Relaxed structures from a DFT study of B on C's site at the 90° Shockley partial in C (Fd-3m)

They can include metastable forms and reference structures, such as a clean host or a free molecule. Learned potentials proposed many of the starting structures, and made any amorphous part.

The defect in the dipole's cell (BC575, charge +1), relaxed in r2SCAN:
576
Lattice="12.3639 -12.4029 0.0097 13.8274 12.4029 -0.0127 0 0 10.0687" pbc="T T T"
C 12.918 -10.569 0.021
C 14.332 -10.037 0.02
C 9.905 -8.521 0.017
C 14.273 -8.495 0.014
C 11.359 -7.992 0.015
C 15.697 -7.964 0.008
C 6.919 -6.46 0.014
C 11.337 -6.439 0.011
C 15.684 -6.44 0.005
C 8.393 -5.925 0.005
C 12.796 -5.926 0.009
C 12.817 -4.38 0.006
C 14.284 -3.875 0.003
C 18.576 -3.948 0.007
C 5.401 -3.848 0.005
C 9.897 -3.841 0.005
C 18.603 -2.442 0.005
C 22.812 -2.406 0.003
C 9.96 -2.287 0.007
C 2.359 -1.814 0.02
C 11.479 -1.789 0.005
C 24.088 -0.302 0.01
C 2.195 -0.249 0.037
C 11.632 -0.244 0.014
C 0.703 0.266 0.021
C 4.979 0.317 0.048
C 13.12 0.26 0
C 13.258 1.806 0.002
C 22.348 1.776 0.02
C 4.832 1.892 0.008
C 8.999 1.929 0.016
C 19.266 2.231 0.027
C 14.749 2.312 -0.002
C 23.8 2.331 0.011
C 10.432 2.377 0.005
C 19.268 3.816 0.015
C 10.487 3.902 0.003
C 14.819 3.858 0
C 11.934 4.396 0.002
C 16.304 4.363 0.001
C 20.755 4.355 0.008
C 7.637 5.947 -0.006
C 11.954 5.928 0.003
C 16.319 5.921 0.002
C 9.078 6.439 0.009
C 13.4 6.44 0.001
C 17.789 6.443 0.004
C 9.07 7.95 0.018
C 13.381 7.982 0.001
C 17.767 8.009 0
C 10.493 8.472 0.003
C 14.82 8.505 0.001
C 14.755 10.051 0.003
C 11.852 10.546 0
C 20.024 -1.983 0.061
B 20.129 -0.474 0.214
C 8.777 0.447 0.172
C 7.274 0.458 0.843
C 6.946 1.944 1.138
C 7.662 -3.813 1.235
C 7.674 -2.232 1.204
C 9.264 -1.739 1.249
C 22.104 -0.426 1.246
C 18.111 -0.348 1.211
C 15.303 0.24 1.232
C 15.454 1.783 1.249
C 16.985 2.274 1.249
C 8.328 2.475 1.247
C 5.481 4.458 1.229
C 10.745 -10.583 1.278
C 12.172 -10.05 1.278
C 12.105 -8.504 1.273
C 16.423 -8.47 1.261
C 9.147 -8.021 1.275
C 13.542 -7.982 1.271
C 9.128 -6.446 1.268
C 13.522 -6.44 1.267
C 17.84 -6.439 1.252
C 19.287 -5.955 1.262
C 6.179 -5.937 1.272
C 10.602 -5.924 1.269
C 14.968 -5.927 1.264
C 19.288 -4.453 1.27
C 10.618 -4.364 1.267
C 14.989 -4.393 1.262
C 6.169 -4.346 1.261
C 20.725 -3.951 1.306
C 12.103 -3.86 1.266
C 16.441 -3.9 1.258
C 16.501 -2.363 1.253
C 20.696 -2.437 1.336
C 3.129 -2.322 1.278
C 12.172 -2.313 1.265
C 17.954 -1.898 1.254
C 22.124 -1.904 1.284
C 4.589 -1.761 1.285
C 13.664 -1.808 1.258
C 13.802 -0.264 1.251
C 4.436 -0.2 1.346
C 9.517 -0.189 1.31
C 2.889 0.293 1.308
C 10.976 0.283 1.281
C 24.739 0.251 1.263
C 19.938 1.715 1.34
C 11.104 1.832 1.267
C 2.71 1.855 1.271
C 21.536 2.238 1.282
C 12.569 2.329 1.262
C 4.099 2.403 1.26
C 17.035 3.835 1.257
C 21.495 3.829 1.269
C 12.638 3.872 1.26
C 8.347 3.96 1.256
C 18.53 4.341 1.273
C 9.785 4.426 1.26
C 14.104 4.379 1.259
C 9.798 5.938 1.265
C 14.126 5.925 1.26
C 18.533 5.925 1.264
C 11.235 6.442 1.261
C 15.586 6.441 1.259
C 11.221 7.97 1.263
C 15.565 7.994 1.26
C 12.648 8.492 1.261
C 17.02 8.527 1.26
C 12.589 10.03 1.259
C 14.004 10.567 1.26
C 13.862 12.134 1.262
C 19.656 0.184 1.514
C 7.371 -0.158 2.317
C 6.205 2.469 2.435
C 12.923 -10.567 2.537
C 14.335 -10.034 2.537
C 9.907 -8.522 2.533
C 14.275 -8.494 2.53
C 11.36 -7.992 2.531
C 15.7 -7.969 2.524
C 6.918 -6.46 2.53
C 11.338 -6.44 2.528
C 15.685 -6.443 2.522
C 8.391 -5.921 2.523
C 12.797 -5.925 2.525
C 17.123 -5.939 2.515
C 12.818 -4.38 2.523
C 17.136 -4.429 2.518
C 8.395 -4.337 2.513
C 18.577 -3.962 2.522
C 14.284 -3.874 2.52
C 5.432 -3.818 2.525
C 9.891 -3.835 2.526
C 18.595 -2.477 2.529
C 22.824 -2.408 2.545
C 9.944 -2.277 2.529
C 14.354 -2.332 2.515
C 5.39 -2.22 2.517
C 2.352 -1.817 2.533
C 11.473 -1.785 2.529
C 15.82 -1.836 2.509
C 7.021 -1.698 2.452
C 15.955 -0.289 2.49
C 24.095 -0.303 2.514
C 2.191 -0.248 2.543
C 11.625 -0.243 2.543
C 17.429 0.186 2.462
C 22.53 0.223 2.492
C 0.711 0.266 2.53
C 13.123 0.261 2.525
C 17.671 1.739 2.526
C 13.26 1.806 2.519
C 22.348 1.777 2.518
C 4.807 1.941 2.526
C 8.967 1.878 2.515
C 14.753 2.311 2.513
C 23.803 2.329 2.521
C 10.418 2.354 2.522
C 10.478 3.892 2.519
C 14.821 3.858 2.515
C 6.202 3.965 2.471
C 11.93 4.389 2.519
C 16.306 4.364 2.516
C 20.756 4.354 2.53
C 7.632 4.454 2.506
C 11.952 5.924 2.519
C 16.322 5.925 2.517
C 7.638 5.954 2.516
C 9.081 6.44 2.526
C 13.399 6.438 2.518
C 17.796 6.45 2.52
C 9.075 7.948 2.54
C 13.381 7.98 2.519
C 17.778 8.027 2.517
C 10.499 8.47 2.527
C 14.819 8.503 2.518
C 14.753 10.049 2.519
C 11.861 10.546 2.52
C 19.976 -1.938 2.639
C 8.824 0.318 2.552
C 19.26 2.242 2.58
C 19.265 3.82 2.552
C 5.028 0.445 2.699
C 19.663 -0.454 2.953
C 6.52 0.453 3.377
C 18.148 -0.446 3.609
C 6.849 1.932 3.67
C 10.743 -10.586 3.794
C 12.172 -10.051 3.795
C 12.104 -8.505 3.791
C 16.422 -8.465 3.788
C 9.158 -8.006 3.792
C 13.542 -7.983 3.789
C 9.135 -6.44 3.784
C 13.522 -6.441 3.785
C 17.843 -6.439 3.771
C 6.177 -5.937 3.788
C 10.605 -5.921 3.785
C 14.967 -5.929 3.781
C 19.285 -5.95 3.783
C 10.62 -4.364 3.782
C 14.988 -4.397 3.779
C 19.291 -4.447 3.791
C 6.169 -4.349 3.781
C 20.726 -3.957 3.814
C 12.105 -3.859 3.781
C 16.435 -3.904 3.775
C 7.657 -3.814 3.771
C 20.717 -2.451 3.846
C 16.49 -2.379 3.772
C 3.119 -2.33 3.785
C 12.176 -2.314 3.781
C 7.666 -2.229 3.752
C 17.924 -1.93 3.759
C 22.096 -1.894 3.792
C 4.557 -1.762 3.782
C 13.666 -1.808 3.775
C 9.226 -1.74 3.808
C 13.806 -0.262 3.775
C 21.966 -0.322 3.767
C 4.287 -0.193 3.843
C 15.296 0.242 3.759
C 24.746 0.25 3.778
C 2.84 0.287 3.812
C 10.927 0.289 3.815
C 11.095 1.832 3.785
C 15.447 1.787 3.771
C 2.706 1.859 3.789
C 12.567 2.328 3.777
C 16.966 2.286 3.77
C 21.588 2.297 3.801
C 4.099 2.418 3.787
C 8.292 2.394 3.757
C 17.028 3.842 3.776
C 8.329 3.923 3.765
C 12.637 3.871 3.777
C 21.525 3.853 3.787
C 9.776 4.408 3.776
C 14.104 4.378 3.775
C 18.524 4.352 3.791
C 5.484 4.454 3.75
C 9.793 5.928 3.781
C 14.125 5.923 3.776
C 18.53 5.929 3.782
C 11.235 6.433 3.778
C 15.585 6.439 3.776
C 11.224 7.959 3.781
C 15.564 7.991 3.776
C 12.649 8.49 3.778
C 17.015 8.523 3.775
C 12.593 10.031 3.78
C 14.009 10.567 3.778
C 13.869 12.134 3.774
C 9.372 -0.194 3.856
C 20.131 1.729 3.858
C 20.508 0.178 3.993
C 6.428 -0.178 4.832
C 14.275 -8.493 5.048
C 11.361 -7.991 5.05
C 15.699 -7.962 5.043
C 6.918 -6.46 5.048
C 11.338 -6.439 5.045
C 15.687 -6.436 5.04
C 8.393 -5.925 5.04
C 12.797 -5.925 5.043
C 17.128 -5.93 5.032
C 12.818 -4.379 5.041
C 17.145 -4.411 5.035
C 8.4 -4.347 5.029
C 14.284 -3.873 5.037
C 18.592 -3.927 5.045
C 5.4 -3.847 5.04
C 9.896 -3.841 5.04
C 22.826 -2.422 5.043
C 5.341 -2.292 5.03
C 9.96 -2.287 5.041
C 14.354 -2.329 5.033
C 11.479 -1.789 5.038
C 15.825 -1.834 5.024
C 6.796 -1.724 4.964
C 15.992 -0.29 4.993
C 24.091 -0.289 5.032
C 11.632 -0.244 5.048
C 17.541 0.194 4.95
C 22.643 0.192 5.002
C 13.119 0.26 5.032
C 17.696 1.74 5.004
C 13.257 1.806 5.035
C 4.832 1.892 5.042
C 14.747 2.313 5.03
C 23.808 2.332 5.048
C 6.207 2.449 4.967
C 10.433 2.377 5.038
C 19.266 3.818 5.048
C 10.487 3.902 5.037
C 14.818 3.859 5.034
C 6.197 3.955 4.999
C 7.631 4.443 5.021
C 11.934 4.395 5.036
C 16.302 4.364 5.034
C 20.754 4.354 5.043
C 7.637 5.945 5.028
C 11.955 5.927 5.037
C 16.318 5.922 5.036
C 9.079 6.435 5.042
C 13.401 6.44 5.036
C 17.788 6.445 5.038
C 13.383 7.981 5.037
C 17.767 8.01 5.034
C 10.501 8.462 5.035
C 14.821 8.505 5.036
C 14.756 10.051 5.039
C 11.856 10.542 5.035
C 12.922 -10.568 5.057
C 14.334 -10.036 5.055
C 9.909 -8.521 5.052
C 18.629 -2.398 5.051
C 20.073 -1.936 5.14
C 2.36 -1.814 5.055
C 2.196 -0.248 5.074
C 0.708 0.266 5.061
C 4.979 0.317 5.083
C 22.37 1.765 5.052
C 8.999 1.929 5.05
C 19.257 2.233 5.063
C 9.075 7.944 5.054
C 8.777 0.447 5.206
C 20.402 -0.456 5.436
C 7.274 0.457 5.877
C 21.894 -0.447 6.139
C 7.674 -2.232 6.238
C 18.087 -0.321 6.245
C 6.946 1.943 6.172
C 10.746 -10.585 6.313
C 12.172 -10.05 6.313
C 12.105 -8.504 6.308
C 16.423 -8.471 6.295
C 9.145 -8.025 6.308
C 13.542 -7.982 6.306
C 9.127 -6.448 6.302
C 13.523 -6.44 6.301
C 17.84 -6.442 6.285
C 19.283 -5.959 6.294
C 6.178 -5.936 6.305
C 10.601 -5.925 6.304
C 14.968 -5.926 6.298
C 19.289 -4.461 6.303
C 10.617 -4.364 6.301
C 14.99 -4.392 6.295
C 6.169 -4.346 6.295
C 20.719 -3.973 6.34
C 12.102 -3.86 6.3
C 16.441 -3.896 6.292
C 7.661 -3.813 6.269
C 16.5 -2.358 6.286
C 3.128 -2.322 6.313
C 12.171 -2.313 6.299
C 17.949 -1.883 6.289
C 22.113 -1.944 6.3
C 4.589 -1.761 6.32
C 13.661 -1.808 6.292
C 9.264 -1.739 6.283
C 13.799 -0.263 6.285
C 9.517 -0.189 6.345
C 15.294 0.241 6.266
C 24.738 0.247 6.297
C 2.888 0.293 6.344
C 10.976 0.283 6.315
C 11.104 1.832 6.301
C 15.449 1.784 6.283
C 2.71 1.855 6.307
C 21.533 2.22 6.309
C 12.569 2.329 6.297
C 16.977 2.278 6.283
C 4.099 2.402 6.295
C 8.328 2.474 6.281
C 17.031 3.836 6.291
C 21.491 3.82 6.299
C 12.638 3.872 6.295
C 8.347 3.959 6.29
C 18.527 4.343 6.305
C 9.786 4.424 6.294
C 14.104 4.379 6.294
C 5.48 4.457 6.263
C 9.8 5.934 6.299
C 14.125 5.924 6.295
C 18.532 5.926 6.298
C 11.236 6.44 6.297
C 15.586 6.441 6.294
C 11.222 7.966 6.298
C 15.565 7.994 6.295
C 12.647 8.492 6.296
C 17.019 8.527 6.295
C 12.588 10.032 6.294
C 14 10.567 6.296
C 13.852 12.137 6.3
C 20.715 -2.478 6.374
C 4.435 -0.2 6.381
C 19.897 1.699 6.36
C 19.534 0.155 6.472
C 7.371 -0.158 7.351
C 17.12 -5.942 7.548
C 17.133 -4.432 7.55
C 8.395 -4.338 7.547
C 14.351 -2.332 7.549
C 15.813 -1.836 7.542
C 7.021 -1.698 7.486
C 15.942 -0.286 7.527
C 24.029 -0.294 7.53
C 17.398 0.186 7.492
C 22.49 0.201 7.5
C 22.334 1.764 7.545
C 8.967 1.878 7.55
C 14.751 2.312 7.549
C 6.205 2.468 7.469
C 6.201 3.964 7.505
C 7.632 4.452 7.54
C 7.637 5.95 7.55
C 12.92 -10.568 7.572
C 14.333 -10.036 7.572
C 9.903 -8.526 7.565
C 14.274 -8.495 7.564
C 11.357 -7.995 7.565
C 15.698 -7.97 7.559
C 6.917 -6.462 7.563
C 11.336 -6.441 7.562
C 15.684 -6.445 7.555
C 8.39 -5.922 7.557
C 12.796 -5.927 7.559
C 12.817 -4.381 7.557
C 18.572 -3.969 7.551
C 14.282 -3.875 7.553
C 5.432 -3.818 7.559
C 9.891 -3.835 7.56
C 18.589 -2.484 7.554
C 22.818 -2.403 7.567
C 9.944 -2.277 7.564
C 5.39 -2.22 7.552
C 2.35 -1.817 7.568
C 11.472 -1.785 7.564
C 2.186 -0.248 7.581
C 11.625 -0.243 7.578
C 0.701 0.265 7.566
C 8.824 0.318 7.587
C 13.122 0.262 7.561
C 17.657 1.74 7.562
C 13.26 1.806 7.554
C 4.807 1.941 7.561
C 19.245 2.243 7.604
C 23.793 2.323 7.551
C 10.418 2.354 7.557
C 19.259 3.819 7.579
C 10.478 3.891 7.554
C 14.82 3.858 7.551
C 11.93 4.389 7.554
C 16.305 4.364 7.551
C 20.753 4.351 7.56
C 11.952 5.924 7.555
C 16.322 5.925 7.552
C 9.081 6.433 7.56
C 13.398 6.438 7.554
C 17.795 6.45 7.554
C 9.076 7.935 7.572
C 13.379 7.98 7.554
C 17.777 8.026 7.551
C 10.495 8.468 7.561
C 14.817 8.504 7.553
C 14.75 10.05 7.553
C 11.844 10.547 7.55
C 19.972 -1.953 7.655
C 5.028 0.444 7.733
C 19.644 -0.461 7.904
C 6.52 0.453 8.411
C 18.137 -0.46 8.62
C 6.849 1.932 8.704
C 10.729 -10.588 8.826
C 12.165 -10.055 8.828
C 12.1 -8.507 8.825
C 16.42 -8.467 8.822
C 9.155 -8.007 8.824
C 13.539 -7.985 8.823
C 9.134 -6.441 8.818
C 13.52 -6.443 8.819
C 17.84 -6.444 8.804
C 19.282 -5.955 8.815
C 6.177 -5.939 8.821
C 10.604 -5.921 8.819
C 14.965 -5.932 8.815
C 19.285 -4.457 8.82
C 10.62 -4.364 8.817
C 14.984 -4.4 8.812
C 6.169 -4.35 8.815
C 20.721 -3.968 8.838
C 12.104 -3.86 8.816
C 16.43 -3.91 8.807
C 7.657 -3.814 8.805
C 16.483 -2.385 8.801
C 3.118 -2.331 8.819
C 12.175 -2.315 8.816
C 7.666 -2.229 8.786
C 17.914 -1.944 8.784
C 22.072 -1.891 8.818
C 4.557 -1.762 8.816
C 13.665 -1.808 8.81
C 9.226 -1.74 8.843
C 13.805 -0.263 8.813
C 21.91 -0.32 8.792
C 15.294 0.241 8.797
C 2.839 0.286 8.845
C 10.927 0.289 8.85
C 24.707 0.251 8.802
C 11.095 1.832 8.82
C 15.446 1.787 8.81
C 2.705 1.858 8.824
C 12.567 2.327 8.813
C 16.966 2.285 8.807
C 21.575 2.3 8.824
C 4.098 2.417 8.822
C 8.292 2.394 8.792
C 17.028 3.841 8.812
C 8.329 3.923 8.799
C 12.637 3.871 8.812
C 21.521 3.853 8.818
C 18.524 4.349 8.824
C 9.776 4.408 8.811
C 14.104 4.378 8.81
C 5.482 4.452 8.784
C 9.792 5.927 8.816
C 14.125 5.923 8.811
C 18.531 5.928 8.816
C 11.233 6.436 8.814
C 15.585 6.439 8.811
C 11.219 7.964 8.814
C 15.563 7.991 8.81
C 12.645 8.493 8.812
C 17.015 8.523 8.81
C 12.586 10.036 8.809
C 14.002 10.568 8.812
C 13.853 12.132 8.811
C 20.7 -2.471 8.864
C 4.286 -0.193 8.878
C 9.372 -0.194 8.891
C 20.453 0.206 8.929
C 20.115 1.739 8.861
C 6.428 -0.178 9.866
C 6.796 -1.724 9.998
C 15.998 -0.296 10.03
C 17.566 0.188 9.982
C 17.708 1.737 10.041
C 6.207 2.449 10.001
C 6.197 3.955 10.034
C 17.123 -5.937 10.066
C 17.136 -4.424 10.068
C 8.4 -4.347 10.063
C 5.341 -2.292 10.064
C 14.354 -2.331 10.068
C 15.827 -1.838 10.058
C 22.556 0.221 10.064
C 7.631 4.444 10.056
